Relaxed crystal structures

Ta4BeB3 (Pmm2), relaxed in r2SCAN:
{"group": "Pmm2", "cell": {"a": 3.202, "b": 3.291, "c": 8.794}, "sites": [["Ta", "1a", 0, 0, 0], ["Ta", "1b", 0, 0.5, 0.4935], ["Ta", "1c", 0.5, 0, 0.2875], ["Ta", "1d", 0.5, 0.5, 0.791], ["Be", "1a", 0, 0, 0.7027], ["B", "1b", 0, 0.5, 0.2037], ["B", "1c", 0.5, 0, 0.5766], ["B", "1d", 0.5, 0.5, 0.0827]]}

Ta4BeB3 (Amm2), relaxed in r2SCAN:
{"group": "Amm2", "cell": {"a": 6.413, "b": 3.288, "c": 8.79}, "sites": [["Ta", "2a", 0, 0, 0], ["Ta", "2b", 0.5, 0, 0.9978], ["Ta", "4c", 0.2554, 0, 0.2909], ["Be", "2a", 0, 0, 0.7078], ["B", "2b", 0.5, 0, 0.7028], ["B", "4c", 0.2547, 0, 0.5829]]}

Hf2ZnB2 (P-6m2), relaxed in r2SCAN:
{"group": "P-6m2", "cell": {"a": 3.136, "c": 8.089}, "sites": [["Hf", "2g", 0, 0, 0.2093], ["Zn", "1d", "1/3", "2/3", 0.5], ["B", "1c", "1/3", "2/3", 0], ["B", "1e", "2/3", "1/3", 0]]}

SrIr4B4 (P42/n), relaxed in PBEsol:
{"group": "P4_2/n", "origin": 2, "cell": {"a": 7.637, "c": 3.959}, "sites": [["Sr", "2a", 0.25, 0.25, 0.25], ["Ir", "8g", 0.098, 0.6379, 0.1443], ["B", "8g", 0.0305, 0.9082, 0.1436]]}

Ta2V3B6 (Cmmm), relaxed in r2SCAN:
{"group": "Cmmm", "cell": {"a": 3.037, "b": 21.875, "c": 3.155}, "sites": [["Ta", "4i", 0, 0.3825, 0], ["V", "2a", 0, 0, 0], ["V", "4j", 0, 0.1969, 0.5], ["B", "4i", 0, 0.2729, 0], ["B", "4j", 0, 0.0816, 0.5], ["B", "4j", 0, 0.4609, 0.5]]}
